Relaxed structures: Pnma Ir3Si4(100) on Pm-3m LaMg(100)

3 cells of Ir3Si4(100) on 4 of LaMg(100), with [001] along [011]; the film is strained by +1.2% and −3.2% in the plane and +0.5% along its normal. The learned potential PET-MAD placed the film on the substrate, for up to three pairs of terminations. DFT then relaxed up to 6 Å on each side of the interface, with the rest of the substrate held and the rest of the film rigid, and the same atoms of each slab alone.

The interface (36 Ir, 12 La, 12 Mg and 48 Si atoms), relaxed in r2SCAN+rVV10:
108
Lattice="3.9634 3.9634 0 -7.9269 7.9269 0 0 0 43.2" pbc="T T F"
Mg -1.979 5.938 6.807
Mg 1.984 5.938 6.807
Mg -5.943 9.901 6.807
Mg -1.979 9.901 6.807
La 0 3.959 8.781
La -3.963 7.923 8.781
La 0 7.923 8.781
La -3.963 11.886 8.781
Mg -1.979 1.979 10.765
Mg -5.943 5.942 10.765
Mg -1.979 5.942 10.765
Mg -5.943 9.906 10.765
La -0.042 7.851 12.644
La 0.069 3.992 12.716
La -3.963 8.021 12.746
La 3.912 3.944 12.781
Mg -2.16 5.804 14.507
Mg -5.807 6.028 14.634
Mg -1.827 2.127 14.781
Mg 1.839 1.967 14.913
La -0.364 7.786 16.727
La -3.758 7.944 16.811
La 0.019 4.314 16.88
La -3.797 11.613 17.047
Si 1.673 1.954 17.826
Si -2.191 3.134 18.47
Si -5.095 5.976 18.47
Ir -2.773 5.45 19.236
Ir -5.48 8.144 19.413
Ir -0.068 2.726 19.495
Ir 0.049 5.683 19.505
Ir -2.543 8.285 19.512
Ir 2.717 3.005 19.635
Si 2.259 5.174 19.998
Si -0.344 7.878 19.962
Si -3.03 10.491 20.046
Si -1.197 4.371 21.033
Si -3.821 7.001 21.037
Si 1.452 1.713 21.177
Si 0.647 6.187 21.832
Si -1.996 8.841 21.838
Si 3.317 3.596 21.9
Ir -0.902 2.05 22.226
Ir -3.525 4.653 22.161
Ir -6.127 7.311 22.21
Ir 1.964 2.229 23.432
Ir -0.687 4.884 23.39
Ir -3.311 7.51 23.392
Si 1.74 4.663 23.744
Si -0.891 7.299 23.729
Si -3.525 9.937 23.739
Si -0.422 2.494 24.512
Si -3.065 5.136 24.512
Si -5.707 7.779 24.512
Si 2.759 3.013 25.513
Si 0.117 5.655 25.513
Si -2.526 8.298 25.513
Ir 1.168 1.454 26.136
Ir -1.474 4.097 26.136
Ir 2.294 5.186 26.109
Ir -4.116 6.739 26.136
Ir -0.348 7.829 26.109
Ir -2.99 10.471 26.109
Si 0.699 3.618 27.135
Si -1.944 6.26 27.135
Si -4.586 8.903 27.135
Si 0.037 0.317 27.935
Si -2.606 2.959 27.935
Si -5.248 5.601 27.935
Ir 1.825 4.76 28.935
Ir -0.817 7.402 28.935
Ir -3.46 10.044 28.935
Ir 1.635 1.882 28.965
Ir -1.007 4.524 28.965
Ir -3.65 7.167 28.965
Si -0.543 2.351 29.557
Si -3.186 4.993 29.557
Si -5.828 7.636 29.557
Si 2.876 3.156 30.562
Si 0.233 5.798 30.562
Si -2.409 8.44 30.562
Si 1.078 1.357 31.325
Si -1.564 3.999 31.325
Si -4.206 6.641 31.325
Ir -1.358 1.567 31.671
Ir -4 4.209 31.671
Ir -6.643 6.852 31.671
Ir 2.381 2.664 32.861
Ir -0.261 5.306 32.861
Ir -2.903 7.949 32.861
Si -0.022 2.904 33.254
Si -2.664 5.547 33.254
Si -5.307 8.189 33.254
Si 2.127 5.056 33.947
Si -0.515 7.698 33.947
Si -3.158 10.341 33.947
Si 1.604 1.897 35.102
Si -1.039 4.539 35.102
Si -3.681 7.182 35.102
Ir 3.233 3.523 35.47
Ir 0.591 6.165 35.47
Ir -2.052 8.807 35.47
Ir -0.565 2.372 35.565
Ir -3.207 5.014 35.565
Ir -5.849 7.657 35.565
Si 1.106 4.035 36.402
Si -1.536 6.678 36.402
Si -4.179 9.32 36.402

The strained slab of Pnma Ir3Si4(100) alone (36 Ir and 48 Si atoms), relaxed in r2SCAN+rVV10:
84
Lattice="3.9634 3.9634 0 -7.9269 7.9269 0 0 0 32" pbc="T T F"
Si 0.469 0.775 7.081
Si -2.173 3.417 7.081
Si -4.815 6.06 7.081
Ir 2.767 3.073 7.987
Ir 0.124 5.715 7.987
Ir -2.518 8.358 7.987
Ir -0.048 2.9 8.063
Ir -2.69 5.542 8.063
Ir -5.333 8.185 8.063
Si 2.3 5.248 8.401
Si -0.342 7.891 8.401
Si -2.985 10.533 8.401
Si 1.478 1.784 9.578
Si -1.164 4.426 9.578
Si -3.806 7.068 9.579
Si 3.303 3.607 10.289
Si 0.661 6.25 10.289
Si -1.982 8.892 10.289
Ir -0.904 2.043 10.666
Ir -3.547 4.685 10.666
Ir -6.189 7.327 10.666
Ir 1.962 2.266 11.85
Ir -0.68 4.908 11.85
Ir -3.323 7.551 11.85
Si 1.743 4.686 12.203
Si -0.899 7.329 12.203
Si -3.542 9.971 12.203
Si -0.426 2.528 12.973
Si -3.068 5.171 12.973
Si -5.71 7.813 12.973
Si 2.756 3.047 13.974
Si 0.113 5.69 13.974
Si -2.529 8.332 13.974
Ir 1.165 1.489 14.597
Ir -1.477 4.131 14.597
Ir 2.291 5.221 14.57
Ir -4.119 6.774 14.597
Ir -0.351 7.863 14.57
Ir -2.994 10.505 14.57
Si 0.695 3.653 15.596
Si -1.947 6.295 15.596
Si -4.589 8.937 15.596
Si 0.033 0.351 16.396
Si -2.609 2.994 16.396
Si -5.251 5.636 16.396
Ir 1.632 1.917 17.426
Ir -1.011 4.559 17.426
Ir 1.822 4.794 17.396
Ir -3.653 7.201 17.426
Ir -0.821 7.436 17.396
Ir -3.463 10.079 17.396
Si -0.547 2.385 18.018
Si -3.189 5.028 18.018
Si -5.831 7.67 18.018
Si 2.872 3.19 19.023
Si 0.23 5.832 19.023
Si -2.412 8.475 19.023
Si 1.075 1.391 19.785
Si -1.567 4.033 19.785
Si -4.209 6.676 19.785
Ir -1.361 1.602 20.132
Ir -4.004 4.244 20.132
Ir -6.646 6.886 20.132
Ir 2.378 2.699 21.322
Ir -0.264 5.341 21.322
Ir -2.907 7.983 21.322
Si -0.025 2.939 21.715
Si -2.668 5.581 21.715
Si -5.31 8.223 21.715
Si 2.124 5.091 22.408
Si -0.519 7.733 22.408
Si -3.161 10.375 22.408
Si 1.6 1.932 23.563
Si -1.042 4.574 23.563
Si -3.684 7.216 23.563
Ir 3.229 3.557 23.931
Ir 0.587 6.2 23.931
Ir -2.055 8.842 23.931
Ir -0.568 2.407 24.026
Ir -3.21 5.049 24.026
Ir -5.853 7.691 24.026
Si 1.103 4.07 24.863
Si -1.54 6.712 24.863
Si -4.182 9.355 24.863

The interface (36 Ir, 12 La, 12 Mg and 48 Si atoms), relaxed in r2SCAN+rVV10:
108
Lattice="3.9634 3.9634 0 -7.9269 7.9269 0 0 0 43.2" pbc="T T F"
Mg -1.979 5.938 6.85
Mg 1.984 5.938 6.85
Mg -5.943 9.901 6.85
Mg -1.979 9.901 6.85
La 0 3.959 8.825
La -3.963 7.923 8.825
La 0 7.923 8.825
La -3.963 11.886 8.825
Mg -1.979 1.979 10.809
Mg -5.943 5.942 10.809
Mg -1.979 5.942 10.809
Mg -5.943 9.906 10.809
La 0.007 3.964 12.74
La -0.035 7.91 12.764
La -3.916 7.968 12.827
La -3.971 11.846 12.763
Mg -1.969 1.982 14.48
Mg -2.172 5.935 14.769
Mg -5.951 9.71 14.771
Mg -5.812 6.067 15.001
La -0.003 3.95 16.443
La 3.659 4.069 16.767
La 0.119 7.612 16.766
La -3.824 8.054 17.637
Si -5.79 6.085 17.753
Si 1.323 2.294 18.382
Si -1.656 5.274 18.384
Si 1.709 5.659 18.909
Si -1.031 8.323 19.381
Si -3.552 10.846 19.381
Ir 0.098 4.047 19.771
Ir -0.116 1.163 19.922
Ir -2.787 3.833 19.923
Ir -5.35 6.526 20.137
Ir -2.502 6.668 20.085
Ir -5.209 9.375 20.084
Si 2.211 3.668 20.876
Si -0.281 6.161 20.876
Si -3.028 8.849 21.018
Si -1.031 2.918 21.632
Si -3.682 5.5 21.821
Si -6.375 8.195 21.82
Ir -0.626 0.758 22.762
Ir -3.19 3.323 22.762
Ir 0.513 4.461 22.767
Ir -5.874 6.003 22.845
Ir -2.128 7.111 22.868
Ir -4.764 9.746 22.868
Si 0.976 2.302 23.389
Si -1.646 4.924 23.389
Si -4.295 7.579 23.419
Si 1.781 5.73 24.422
Si -0.861 8.373 24.422
Si -3.504 11.015 24.422
Si -0.016 3.931 25.185
Si -2.659 6.574 25.185
Si -5.301 9.216 25.185
Ir 0.193 1.5 25.534
Ir -2.449 4.142 25.534
Ir -5.092 6.785 25.534
Ir 1.313 5.264 26.732
Ir -1.329 7.906 26.732
Ir -3.972 10.548 26.732
Si 1.519 2.829 27.084
Si -1.123 5.471 27.084
Si -3.766 8.114 27.084
Si -0.286 1.036 27.845
Si -2.928 3.678 27.845
Si -5.571 6.321 27.845
Si 0.501 4.481 28.849
Si -2.141 7.123 28.849
Si -4.783 9.765 28.849
Ir 0.966 2.307 29.44
Ir -1.676 4.949 29.44
Ir -4.319 7.592 29.44
Ir -1.873 2.079 29.469
Ir -4.515 4.722 29.469
Ir -7.158 7.364 29.469
Si 2.559 3.878 30.47
Si -0.084 6.52 30.47
Si -2.726 9.162 30.47
Si -0.743 3.216 31.268
Si -3.386 5.858 31.268
Si -6.028 8.501 31.268
Ir 1.431 2.75 32.254
Ir -1.212 5.392 32.254
Ir 1.628 5.587 32.283
Ir -3.854 8.035 32.254
Ir -1.014 8.23 32.283
Ir -3.657 10.872 32.283
Si -0.153 1.164 32.887
Si -2.796 3.806 32.887
Si -5.438 6.448 32.887
Si 0.335 4.296 33.881
Si -2.307 6.939 33.881
Si -4.95 9.581 33.881
Si -1.783 2.176 34.658
Si -4.426 4.818 34.658
Si -7.068 7.46 34.658
Ir 0.571 1.889 34.993
Ir -2.072 4.531 34.993
Ir -4.714 7.173 34.993
Ir 0.864 4.828 36.06
Ir -1.778 7.47 36.06
Ir -4.42 10.113 36.06
Si 3.147 4.466 36.383
Si 0.505 7.108 36.383
Si -2.138 9.75 36.383

The strained slab of Pnma Ir3Si4(100) alone (36 Ir and 48 Si atoms), relaxed in r2SCAN+rVV10:
84
Lattice="3.9634 3.9634 0 -7.9269 7.9269 0 0 0 32" pbc="T T F"
Si 1.154 2.45 7.057
Si -1.488 5.092 7.057
Si -4.13 7.735 7.057
Si 1.696 5.634 7.929
Si -0.946 8.276 7.929
Si -3.589 10.919 7.928
Ir 0.1 4.038 8.531
Ir -2.543 6.68 8.531
Ir -5.185 9.322 8.531
Ir -0.112 1.184 8.622
Ir -2.754 3.826 8.622
Ir -5.397 6.468 8.622
Si 2.272 3.568 9.516
Si -0.371 6.21 9.516
Si -3.013 8.852 9.516
Si -1.073 2.865 10.334
Si -3.716 5.507 10.334
Si -6.358 8.149 10.334
Ir -0.621 0.675 11.394
Ir -3.263 3.318 11.394
Ir 0.487 4.425 11.405
Ir -5.905 5.96 11.394
Ir -2.155 7.067 11.405
Ir -4.798 9.709 11.405
Si 0.96 2.255 11.976
Si -1.682 4.898 11.976
Si -4.325 7.54 11.976
Si 1.758 5.698 12.999
Si -0.884 8.34 12.999
Si -3.526 10.982 12.999
Si -0.039 3.899 13.762
Si -2.681 6.541 13.762
Si -5.324 9.183 13.762
Ir 0.17 1.467 14.11
Ir -2.472 4.11 14.11
Ir -5.114 6.752 14.11
Ir 1.29 5.231 15.309
Ir -1.352 7.873 15.309
Ir -3.994 10.516 15.309
Si 1.496 2.796 15.661
Si -1.146 5.439 15.661
Si -3.788 8.081 15.661
Si -0.309 1.003 16.422
Si -2.951 3.646 16.422
Si -5.593 6.288 16.422
Si 0.478 4.448 17.426
Si -2.164 7.091 17.426
Si -4.806 9.733 17.426
Ir -1.896 2.047 18.045
Ir 0.943 2.275 18.016
Ir -4.538 4.689 18.045
Ir -1.699 4.917 18.016
Ir -7.18 7.332 18.045
Ir -4.341 7.559 18.016
Si 2.536 3.845 19.046
Si -0.106 6.487 19.046
Si -2.749 9.13 19.046
Si -0.766 3.183 19.845
Si -3.408 5.826 19.845
Si -6.051 8.468 19.845
Ir 1.408 2.717 20.83
Ir -1.234 5.36 20.83
Ir -3.877 8.002 20.83
Ir 1.605 5.555 20.86
Ir -1.037 8.197 20.86
Ir -3.679 10.839 20.86
Si -0.176 1.131 21.464
Si -2.818 3.773 21.464
Si -5.461 6.416 21.464
Si 0.312 4.264 22.457
Si -2.33 6.906 22.457
Si -4.972 9.548 22.457
Si -1.806 2.143 23.235
Si -4.448 4.785 23.235
Si -7.091 7.428 23.235
Ir 0.548 1.856 23.57
Ir -2.094 4.498 23.57
Ir -4.737 7.141 23.57
Ir 0.842 4.795 24.637
Ir -1.801 7.438 24.637
Ir -4.443 10.08 24.637
Si 3.124 4.433 24.96
Si 0.482 7.076 24.96
Si -2.16 9.718 24.96

The interface (36 Ir, 12 La, 12 Mg and 48 Si atoms), relaxed in r2SCAN+rVV10:
108
Lattice="3.9634 3.9634 0 -7.9269 7.9269 0 0 0 43.2" pbc="T T F"
La -0.004 3.962 7.474
La 3.96 3.962 7.474
La -3.967 7.925 7.474
La -0.004 7.925 7.474
Mg 1.98 1.981 9.318
Mg -1.983 5.944 9.318
Mg 1.98 5.944 9.318
Mg -1.983 9.908 9.318
La -0.005 3.964 11.286
La 3.959 3.964 11.286
La -3.968 7.928 11.286
La -0.005 7.928 11.286
Mg -5.79 10.06 13.174
Mg 1.689 5.885 13.315
Mg -2.049 9.653 13.311
Mg -1.825 6.103 13.434
La 0.164 0.197 14.687
La -0.196 3.713 15.276
La -4.193 7.753 15.277
La -3.771 4.176 15.682
Mg 2.326 2.331 16.611
Mg -2.736 9.978 16.846
Mg 1.999 5.189 16.852
Mg -1.67 6.25 16.878
Si 0.736 0.77 17.737
Si -1.713 3.687 17.975
Si -4.251 6.24 17.971
Ir 0.451 3.008 18.72
Ir -4.946 8.4 18.714
Ir 3.26 3.284 18.918
Ir 0.57 5.943 18.88
Ir -2.01 8.522 18.873
Ir -2.19 5.761 19.282
Si -3.822 4.133 19.45
Si -6.432 6.763 19.449
Si -1.187 1.519 19.45
Si 1.951 1.973 20.485
Si -0.558 4.523 20.495
Si -3.429 7.396 20.491
Si 3.761 3.783 21.258
Si 1.105 6.429 21.281
Si -1.522 9.055 21.278
Ir -0.432 2.238 21.622
Ir -5.712 7.518 21.621
Ir -3.137 4.814 21.713
Ir 2.409 2.432 22.815
Ir -0.217 5.054 22.825
Ir -2.896 7.735 22.823
Si 2.2 4.85 23.169
Si -0.472 7.476 23.196
Si -3.097 10.148 23.169
Si 0.013 2.688 23.95
Si -2.629 5.33 23.95
Si -5.271 7.973 23.95
Si 3.195 3.207 24.951
Si 0.552 5.849 24.951
Si -2.09 8.492 24.951
Ir -1.234 1.417 25.546
Ir -3.876 4.059 25.546
Ir -6.518 6.702 25.546
Ir 1.604 1.648 25.573
Ir -1.038 4.291 25.573
Ir -3.681 6.933 25.573
Si 1.134 3.812 26.573
Si -1.508 6.454 26.573
Si -4.15 9.097 26.573
Si 0.472 0.511 27.372
Si -2.17 3.153 27.372
Si -4.812 5.795 27.372
Ir 2.07 2.076 28.402
Ir -0.572 4.718 28.402
Ir 2.26 4.954 28.372
Ir -3.214 7.361 28.402
Ir -0.382 7.596 28.372
Ir -3.024 10.238 28.372
Si -0.108 2.545 28.994
Si -2.75 5.187 28.994
Si -5.392 7.83 28.994
Si 3.311 3.35 29.999
Si 0.669 5.992 29.999
Si -1.973 8.634 29.999
Si 1.514 1.551 30.762
Si -1.128 4.193 30.762
Si -3.771 6.835 30.762
Ir -0.922 1.761 31.109
Ir -3.565 4.403 31.109
Ir -6.207 7.046 31.109
Ir 2.817 2.858 32.298
Ir 0.174 5.5 32.298
Ir -2.468 8.143 32.298
Si 0.414 3.098 32.691
Si -2.229 5.741 32.691
Si -4.871 8.383 32.691
Si 2.562 5.25 33.384
Si -0.08 7.892 33.384
Si -2.722 10.535 33.384
Si 2.039 2.091 34.54
Si -0.603 4.733 34.54
Si -3.245 7.376 34.54
Ir 3.668 3.717 34.907
Ir 1.026 6.359 34.907
Ir -1.616 9.001 34.907
Ir -0.129 2.566 35.003
Ir -2.771 5.208 35.003
Ir -5.414 7.851 35.003
Si 1.542 4.229 35.84
Si -1.101 6.872 35.84
Si -3.743 9.514 35.84
